Tetragonal SrCuGaP2 from first principles

SrCuGaP2 was modelled from BaCuGaP2 (I-4m2; itself a randomly generated crystal) by replacing Ba by Sr.

PBEsol: plane-wave DFT (ABINIT), gave the structure
PET-OMat-S: machine-learned potential, relaxed for itself
TPSS: meta-GGA DFT (VASP), relaxed for itself
rev-vdW-DF2: plane-wave DFT (VASP), relaxed for itself

Computing times, on virtual CPUs of a shared server
Method | k-points | One run
PBEsol (ABINIT) | 10×10×10 | 2.6 min on 16 CPUs
rev-vdW-DF2 (VASP) | 10×10×10 | not given
TPSS (VASP) | 10×10×10 | not given
PET-OMat-S | n/a | under 1 s on 1 CPU
One run is the wall time to compute the 5-atom cell from scratch, at fixed geometry with those k-points, plus any analysis of its bands, orbitals and charges, which differs between methods.

The density of states is a broadened average over interpolated bands, and can be 20% or more from the value at the Fermi level itself. The orbitals' densities at the program's own Fermi level add up to more than the PBEsol density of states. Two such values in three are over 10% too low, and some by half. The formation energy's elemental references include orthorhombic P.

data_SrCuGaP2
_symmetry_space_group_name_H-M 'I-4m2'
_symmetry_Int_Tables_number 119
_cell_length_a 3.827
_cell_length_b 3.827
_cell_length_c 12.737
_cell_angle_alpha 90
_cell_angle_beta 90
_cell_angle_gamma 90
loop_
_atom_site_label
_atom_site_fract_x
_atom_site_fract_y
_atom_site_fract_z
P1 0 0 0.1326
Cu1 0.5 0 0.25
Ga1 0 0.5 0.25
Sr1 0 0 0.5

Formation energy (eV/atom): PBEsol gives −0.583, PET-OMat-S gives −0.556, TPSS gives −0.583, rev-vdW-DF2 gives −0.575
Volume per atom (Å³): PBEsol gives 18.65, PET-OMat-S gives 19.48, TPSS gives 19.25, rev-vdW-DF2 gives 19.16
Bulk modulus (GPa): PET-OMat-S gives 61
Density of states at E_F (states/eV per atom): PBEsol gives 0.06, rev-vdW-DF2 gives 0.05
Shear modulus (GPa): PET-OMat-S gives 24
Highest phonon at Γ (cm⁻¹): PET-OMat-S gives 292

It has no band gap in PBEsol.

At 0 K, local-orbital WC in the program SIESTA finds no imaginary vibration at the zone centre.